Relaxed structures from a DFT study of the midpoint of the slip by 1/6[11-2] on (111) in a random fcc Ir0.25Rh0.75 alloy

They can include metastable forms and reference structures, such as a clean host or a free molecule. Learned potentials proposed many of the starting structures, and made any amorphous part.

The alloy (18 Ir and 54 Rh atoms), relaxed in r2SCAN with the slip held at 50% of its length:
72
Lattice="8.0887 -4.67 0 0 9.3401 0 0.6741 0.3892 13.2677" pbc="T T T"
Ir 5.395 -1.553 1.127
Ir 8.093 -1.563 1.114
Rh 1.349 0.773 1.122
Rh 4.048 0.771 1.116
Rh 6.74 0.78 1.114
Rh 2.687 3.112 1.129
Rh 5.39 3.124 1.124
Rh 8.096 3.116 1.128
Rh 1.342 5.446 1.121
Ir 6.738 5.449 1.105
Rh 4.051 5.45 1.119
Rh 2.692 7.781 1.116
Rh 8.089 -3.112 3.315
Rh 4.047 -0.789 3.315
Rh 6.735 -0.774 3.315
Rh 2.694 1.562 3.323
Rh 5.391 1.561 3.327
Rh 8.098 1.561 3.315
Ir 1.347 3.889 3.317
Ir 4.04 3.892 3.322
Rh 6.742 3.896 3.314
Rh 2.693 6.219 3.322
Ir 5.387 6.212 3.311
Rh 1.355 8.551 3.318
Rh 6.734 -2.336 5.522
Rh 2.697 0.002 5.517
Ir 5.383 0.011 5.521
Rh 8.082 -0.004 5.513
Ir 1.352 2.344 5.522
Ir 4.047 2.333 5.519
Rh 6.742 2.326 5.518
Rh 2.698 4.668 5.519
Rh 5.397 4.67 5.517
Rh 8.091 4.669 5.521
Rh 1.348 7.012 5.524
Rh 4.043 7.015 5.512
Rh 5.397 -1.558 7.71
Ir 8.09 -1.568 7.708
Rh 1.339 0.778 7.728
Rh 4.052 0.783 7.714
Rh 6.745 0.774 7.724
Ir 2.695 3.108 7.716
Rh 5.389 3.123 7.713
Rh 8.09 3.116 7.723
Rh 1.343 5.44 7.719
Rh 4.046 5.448 7.723
Ir 6.731 5.457 7.716
Rh 2.695 7.78 7.715
Rh 8.095 -3.108 9.907
Rh 4.036 -0.774 9.9
Rh 6.738 -0.767 9.923
Ir 2.693 1.546 9.894
Rh 5.401 1.551 9.92
Ir 8.091 1.572 9.89
Rh 1.357 3.898 9.896
Rh 4.042 3.884 9.907
Rh 6.749 3.897 9.914
Rh 2.689 6.24 9.908
Rh 5.385 6.211 9.915
Ir 1.356 8.551 9.901
Rh 4.716 -1.944 12.195
Ir 7.409 -1.946 12.207
Rh 0.673 0.384 12.188
Rh 3.381 0.396 12.193
Ir 6.068 0.39 12.216
Rh 2.021 2.728 12.184
Rh 4.724 2.727 12.203
Rh 7.409 2.711 12.192
Rh 0.674 5.062 12.185
Rh 3.377 5.058 12.195
Ir 6.061 5.053 12.208
Rh 2.022 7.401 12.194

The alloy (18 Ir and 54 Rh atoms), relaxed in r2SCAN with the slip held at 50% of its length:
72
Lattice="8.0887 -4.67 0 0 9.34 0 -0.6741 0.3892 13.267" pbc="T T T"
Rh 2.03 -1.161 1.263
Rh 4.723 -1.162 1.271
Rh 7.419 -1.17 1.263
Rh 0.687 1.169 1.257
Ir 3.355 1.182 1.265
Ir 6.062 1.165 1.273
Ir 2.015 3.503 1.294
Rh 4.708 3.498 1.268
Rh 7.418 3.498 1.262
Rh 0.684 5.828 1.26
Rh 3.367 5.834 1.26
Rh 6.065 5.837 1.266
Rh 3.369 -0.385 3.449
Ir 4.729 1.938 3.447
Ir 6.061 4.282 3.445
Rh 4.725 -2.72 3.46
Rh 7.401 -2.726 3.459
Ir 6.071 -0.393 3.459
Rh 2.029 1.939 3.451
Rh 7.407 1.951 3.458
Rh 0.682 4.278 3.452
Rh 3.37 4.285 3.464
Rh 2.019 6.622 3.464
Rh 0.663 8.944 3.466
Rh 4.722 0.387 5.646
Rh 7.422 0.377 5.645
Rh 3.372 2.725 5.649
Ir 6.062 -1.938 5.658
Rh 2.016 0.386 5.66
Rh 0.68 2.722 5.661
Rh 6.071 2.727 5.652
Ir 2.021 5.061 5.654
Rh 4.716 5.071 5.653
Rh 7.409 5.06 5.652
Ir 0.679 7.383 5.664
Rh 3.359 7.395 5.652
Ir 6.08 -3.501 7.848
Rh 4.726 -1.172 7.848
Rh 3.368 1.164 7.848
Rh 2.021 -1.164 7.859
Rh 7.408 -1.178 7.851
Ir 0.677 1.168 7.861
Rh 6.067 1.173 7.866
Rh 2.023 3.5 7.857
Rh 4.721 3.507 7.855
Ir 7.415 3.509 7.851
Rh 0.674 5.847 7.853
Rh 3.368 5.831 7.861
Rh 7.414 -2.728 10.043
Rh 0.684 -0.393 10.046
Rh 6.067 -0.388 10.049
Rh 6.064 4.275 10.05
Rh 4.721 6.607 10.048
Rh 3.376 -0.401 10.051
Rh 2.022 1.946 10.051
Rh 4.713 1.951 10.056
Ir 7.413 1.956 10.061
Rh 0.671 4.293 10.063
Ir 3.353 4.287 10.055
Ir 2.03 6.615 10.059
Rh 6.066 -1.937 12.24
Rh 4.721 0.395 12.246
Ir 7.413 0.382 12.223
Ir 3.38 2.716 12.217
Ir 6.071 2.718 12.247
Rh 4.717 5.054 12.24
Rh 7.403 5.064 12.247
Rh 0.669 7.394 12.243
Rh 3.37 7.393 12.242
Rh 2.027 0.399 12.252
Rh 0.668 2.733 12.253
Rh 2.02 5.053 12.255

The alloy (18 Ir and 54 Rh atoms), relaxed in r2SCAN with the slip held at 50% of its length:
72
Lattice="8.0887 -4.67 0 0 9.34 0 0 -0.7783 13.2666" pbc="T T T"
Rh 6.742 -3.887 1.149
Ir 6.739 0.781 1.139
Rh 2.699 -1.558 1.164
Rh 5.395 -1.563 1.17
Rh 8.087 -1.562 1.168
Rh 1.358 0.777 1.157
Ir 4.041 0.776 1.162
Ir 2.703 3.112 1.158
Rh 5.392 3.122 1.167
Rh 8.08 3.123 1.182
Rh 1.35 5.439 1.169
Rh 4.036 5.451 1.158
Rh 8.078 -3.891 3.445
Rh 4.049 -1.557 3.447
Rh 2.708 0.769 3.446
Ir 5.394 0.767 3.446
Rh 8.07 0.788 3.444
Rh 1.349 3.11 3.445
Rh 5.407 5.449 3.447
Ir 6.742 -1.555 3.471
Rh 4.041 3.119 3.46
Ir 6.735 3.111 3.468
Rh 2.697 5.451 3.46
Rh 1.345 7.785 3.459
Ir 6.738 -3.099 5.634
Rh 2.692 -0.784 5.649
Rh 5.392 -0.779 5.635
Rh 1.356 1.552 5.647
Rh 4.044 1.559 5.643
Rh 6.745 1.562 5.64
Rh 0.007 3.883 5.642
Ir 2.694 3.894 5.64
Rh 5.391 3.902 5.646
Rh 8.085 3.893 5.641
Ir 1.353 6.214 5.646
Rh 4.035 6.22 5.64
Rh 5.401 -2.338 7.835
Rh 8.083 -2.348 7.838
Ir 1.35 -0.001 7.848
Rh 4.041 -0.004 7.839
Rh 6.742 0.004 7.848
Rh 2.7 2.328 7.835
Ir 8.087 2.342 7.837
Rh 1.35 4.678 7.839
Rh 4.042 4.667 7.846
Ir 6.752 4.676 7.827
Rh 2.694 7.011 7.839
Rh 5.395 2.339 7.85
Rh 8.086 -3.893 10.027
Rh 4.046 -1.568 10.041
Rh 6.744 -1.554 10.043
Rh 2.698 0.782 10.043
Rh 5.388 0.782 10.043
Rh 1.347 3.126 10.045
Ir 4.032 3.116 10.042
Rh 6.737 3.108 10.046
Ir 2.703 5.446 10.042
Rh 5.393 5.441 10.035
Ir 0.001 5.454 10.045
Rh 1.355 7.778 10.032
Rh 6.743 -3.11 12.234
Rh 2.698 -0.775 12.243
Rh 5.388 -0.774 12.24
Ir 8.076 -0.777 12.237
Rh 1.342 1.563 12.241
Ir 4.04 1.558 12.245
Ir 6.75 1.55 12.245
Rh 2.699 3.885 12.244
Rh 5.396 3.89 12.232
Rh 1.351 6.224 12.234
Rh 4.043 6.224 12.231
Rh 0 8.564 12.238

The alloy (18 Ir and 54 Rh atoms), relaxed in r2SCAN with the slip held at 50% of its length:
72
Lattice="8.0887 -4.67 0 0 9.34 0 0.6741 0.3892 13.2672" pbc="T T T"
Rh 5.388 -1.558 1.164
Rh 8.087 -1.557 1.155
Rh 1.352 0.782 1.156
Ir 4.041 0.784 1.169
Ir 6.747 0.772 1.154
Ir 2.7 3.112 1.162
Rh 5.391 3.11 1.166
Rh 8.089 3.118 1.156
Rh 1.35 5.445 1.155
Rh 6.745 5.445 1.157
Rh 4.036 5.451 1.153
Rh 2.696 7.789 1.154
Rh 4.045 -0.777 3.345
Rh 2.699 1.556 3.34
Ir 5.4 1.553 3.35
Rh 8.086 1.563 3.334
Rh 1.343 3.888 3.333
Ir 6.739 3.891 3.337
Rh 5.403 6.225 3.332
Rh 8.079 -3.116 3.363
Ir 6.73 -0.783 3.352
Rh 4.049 3.899 3.365
Rh 2.696 6.229 3.367
Rh 1.345 8.557 3.361
Rh 4.708 -1.955 5.635
Ir 7.421 -1.933 5.643
Rh 0.678 0.396 5.642
Rh 3.369 0.386 5.645
Rh 6.063 0.379 5.628
Rh 2.024 2.732 5.641
Rh 4.714 2.725 5.634
Rh 7.42 2.722 5.632
Rh 0.676 5.058 5.638
Ir 3.365 5.061 5.648
Rh 6.058 5.06 5.626
Ir 2.034 7.386 5.652
Ir 7.422 -3.5 7.813
Rh 3.371 -1.161 7.827
Rh 6.074 -1.169 7.828
Ir 2.024 1.169 7.835
Rh 4.717 1.166 7.83
Rh 7.415 1.174 7.836
Rh 0.667 3.491 7.823
Rh 3.376 3.495 7.828
Rh 6.073 3.506 7.838
Rh 2.02 5.844 7.831
Rh 4.719 5.83 7.83
Ir 0.67 8.178 7.818
Rh 6.067 -2.731 10.02
Rh 2.028 -0.394 10.013
Rh 4.721 -0.4 10.029
Rh 7.417 -0.385 10.027
Rh 0.672 1.945 10.018
Rh 3.37 1.947 10.027
Rh 6.061 1.948 10.031
Rh 2.02 4.292 10.031
Ir 4.706 4.283 10.032
Rh 7.412 4.278 10.023
Ir 0.676 6.622 10.034
Ir 3.378 6.612 10.022
Rh 4.715 -1.948 12.221
Rh 7.414 -1.945 12.225
Rh 0.672 0.39 12.226
Rh 3.373 0.396 12.233
Rh 6.063 0.395 12.239
Rh 2.019 2.728 12.232
Ir 4.715 2.729 12.229
Ir 7.421 2.719 12.226
Ir 0.66 5.06 12.225
Rh 3.374 5.053 12.23
Rh 6.072 5.056 12.222
Rh 2.028 7.391 12.217

The alloy (18 Ir and 54 Rh atoms), relaxed in r2SCAN with the slip held at 50% of its length:
72
Lattice="8.0887 -4.67 0 0 9.34 0 -0.6741 0.3892 13.2672" pbc="T T T"
Rh 2.699 -1.549 1.144
Rh 1.353 0.782 1.145
Ir 4.04 0.784 1.148
Ir 6.741 0.772 1.141
Rh 0 3.115 1.149
Ir 2.699 3.108 1.145
Rh 1.354 5.444 1.141
Rh 4.037 5.451 1.143
Rh -0.004 7.786 1.149
Rh 5.39 -1.556 1.154
Rh 5.391 3.109 1.151
Rh 6.743 5.446 1.151
Rh 5.405 -3.113 3.332
Rh 4.05 -0.777 3.34
Ir 6.741 -0.775 3.35
Rh 2.705 1.549 3.332
Rh 1.355 3.886 3.336
Ir 6.731 3.893 3.345
Rh -0.011 6.231 3.342
Rh 1.337 8.558 3.346
Rh -0.008 1.554 3.359
Ir 5.399 1.554 3.351
Rh 4.04 3.891 3.355
Rh 2.694 6.232 3.355
Ir 6.74 -2.333 5.526
Rh 2.694 -0.009 5.526
Rh 5.392 0.001 5.529
Rh 1.347 2.333 5.549
Rh 4.031 2.34 5.543
Rh 6.755 2.345 5.546
Rh 0.002 4.666 5.533
Ir 2.69 4.671 5.523
Rh 5.382 4.687 5.534
Ir 1.367 6.992 5.519
Rh 4.035 7.001 5.534
Rh 0.007 9.332 5.541
Ir 6.076 -3.493 7.817
Rh 4.719 -1.166 7.825
Rh 7.416 -1.185 7.812
Ir 0.673 1.167 7.848
Rh 3.368 1.157 7.817
Rh 6.068 1.169 7.829
Rh 2.03 3.495 7.816
Rh 4.731 3.504 7.827
Ir 7.402 3.521 7.847
Rh 3.379 5.831 7.825
Rh 0.671 5.851 7.82
Rh 2.015 8.173 7.813
Rh 7.415 -2.724 10.01
Rh 3.372 -0.401 10.015
Rh 6.068 -0.381 10.016
Rh 2.025 1.949 10.014
Rh 4.71 1.949 10.018
Ir 7.419 1.947 10.019
Rh 0.669 4.294 10.016
Ir 3.356 4.282 10.019
Rh 6.063 4.278 10.013
Ir 2.031 6.61 10.006
Rh 4.718 6.612 10.007
Rh 0.683 8.944 10.012
Rh 7.412 -4.279 12.221
Rh 6.066 -1.944 12.207
Rh 2.026 0.395 12.212
Rh 4.714 0.392 12.223
Ir 7.401 0.392 12.212
Rh 0.669 2.73 12.218
Ir 3.367 2.73 12.212
Ir 6.074 2.719 12.211
Rh 2.025 5.054 12.212
Rh 4.726 5.055 12.207
Rh 0.678 7.39 12.204
Rh 3.367 7.388 12.207

The alloy (18 Ir and 54 Rh atoms), relaxed in r2SCAN with the slip held at 50% of its length:
72
Lattice="8.0887 -4.67 0 0 9.34 0 0 -0.7783 13.2669" pbc="T T T"
Rh 6.743 -3.892 1.139
Rh 2.7 -1.55 1.133
Rh 5.392 -1.558 1.141
Rh 1.353 0.782 1.128
Ir 4.037 0.783 1.13
Ir 6.739 0.771 1.122
Rh 0 3.118 1.131
Ir 2.699 3.109 1.13
Rh 5.391 3.107 1.134
Rh 8.084 3.116 1.136
Rh 1.353 5.447 1.13
Rh 4.039 5.45 1.129
Rh 5.402 -3.107 3.331
Rh 8.079 -3.118 3.342
Rh 1.339 -0.784 3.337
Rh 4.046 -0.775 3.33
Ir 6.745 -0.78 3.338
Rh 2.703 1.55 3.322
Ir 5.398 1.553 3.329
Rh 8.08 1.558 3.332
Rh 1.356 3.888 3.329
Rh 4.039 3.895 3.337
Ir 6.733 3.893 3.33
Rh 2.694 6.232 3.342
Rh 8.084 -4.675 5.533
Rh 4.034 -2.334 5.533
Ir 6.734 -2.331 5.542
Rh 2.692 -0.002 5.529
Rh 5.398 -0.001 5.522
Rh 1.356 2.339 5.535
Rh 4.046 2.34 5.526
Rh 6.745 2.335 5.525
Rh 0.004 4.663 5.526
Ir 2.695 4.673 5.53
Rh 5.388 4.682 5.526
Ir 1.355 6.987 5.54
Ir 6.747 -3.897 7.712
Rh 5.396 -1.556 7.718
Rh 8.081 -1.574 7.716
Rh 2.689 -1.539 7.718
Ir 1.346 0.786 7.718
Rh 4.038 0.771 7.711
Rh 6.751 0.778 7.736
Rh 2.705 3.101 7.717
Rh 5.403 3.109 7.73
Rh 1.353 5.454 7.733
Rh 4.042 5.451 7.729
Ir 0 7.8 7.7
Rh 8.086 -3.893 9.997
Rh 4.036 -1.568 10.015
Rh 6.742 -1.553 10.01
Rh 2.696 0.783 10.003
Rh 5.391 0.779 10.002
Rh 1.354 3.125 10.013
Ir 4.037 3.125 10.015
Rh 6.741 3.111 10.01
Ir 0.002 5.438 10.034
Ir 2.701 5.448 10.017
Rh 5.394 5.449 10.004
Rh 1.348 7.774 10.004
Rh 6.74 -3.114 12.198
Rh 2.697 -0.768 12.2
Rh 5.385 -0.78 12.21
Ir 8.076 -0.775 12.196
Rh 1.343 1.559 12.207
Ir 4.042 1.565 12.188
Ir 6.748 1.553 12.197
Rh 2.701 3.885 12.2
Rh 5.403 3.888 12.201
Rh 8.086 3.892 12.207
Rh 1.353 6.226 12.195
Rh 4.042 6.224 12.202

The alloy (18 Ir and 54 Rh atoms), relaxed in r2SCAN with the slip held at 50% of its length:
72
Lattice="8.0887 -4.67 0 0 9.34 0 0.6741 0.3892 13.2664" pbc="T T T"
Rh 5.397 -1.557 1.125
Rh 8.092 -1.552 1.126
Rh 1.355 0.782 1.116
Ir 4.035 0.781 1.117
Ir 6.735 0.769 1.116
Ir 2.695 3.108 1.118
Rh 5.389 3.107 1.117
Rh 8.086 3.116 1.12
Rh 1.355 5.448 1.116
Rh 6.742 5.449 1.129
Rh 4.04 5.45 1.117
Rh 2.701 7.79 1.121
Rh 8.078 -3.118 3.323
Rh 4.043 -0.775 3.31
Ir 6.742 -0.779 3.321
Rh 2.702 1.552 3.309
Ir 5.397 1.553 3.317
Rh 8.079 1.559 3.318
Rh 1.357 3.89 3.316
Rh 4.042 3.894 3.32
Ir 6.736 3.892 3.314
Rh 2.697 6.232 3.326
Rh 5.403 6.231 3.322
Rh 1.339 8.555 3.326
Ir 6.736 -2.329 5.523
Rh 2.692 -0.003 5.523
Rh 5.395 -0.003 5.509
Rh 8.093 -0.009 5.518
Rh 1.353 2.335 5.523
Rh 4.043 2.337 5.514
Rh 6.746 2.338 5.516
Ir 2.694 4.672 5.513
Rh 5.391 4.679 5.517
Rh 8.086 4.672 5.524
Ir 1.353 6.994 5.524
Rh 4.037 7.004 5.523
Rh 5.399 -1.557 7.709
Rh 8.08 -1.57 7.712
Ir 1.35 0.779 7.729
Rh 4.038 0.775 7.71
Rh 6.741 0.786 7.735
Rh 2.697 3.108 7.715
Rh 5.396 3.116 7.712
Ir 8.091 3.122 7.713
Rh 4.048 5.442 7.721
Rh 1.351 5.454 7.712
Ir 6.754 5.451 7.717
Rh 2.693 7.787 7.719
Rh 8.088 -3.107 9.904
Rh 4.049 -0.785 9.911
Rh 6.74 -0.773 9.903
Rh 2.698 1.561 9.905
Rh 5.383 1.554 9.906
Ir 8.085 1.555 9.911
Rh 1.351 3.906 9.924
Ir 4.031 3.891 9.897
Rh 6.732 3.882 9.911
Ir 2.707 6.223 9.888
Rh 5.394 6.224 9.904
Rh 1.361 8.559 9.899
Rh 4.722 -1.95 12.203
Rh 7.416 -1.945 12.191
Rh 0.667 0.383 12.197
Rh 3.362 0.386 12.195
Rh 6.054 0.39 12.204
Rh 2.008 2.721 12.202
Ir 4.724 2.739 12.195
Ir 7.425 2.722 12.199
Ir 0.668 5.069 12.207
Rh 3.371 5.053 12.181
Rh 6.075 5.062 12.201
Rh 2.034 7.391 12.185
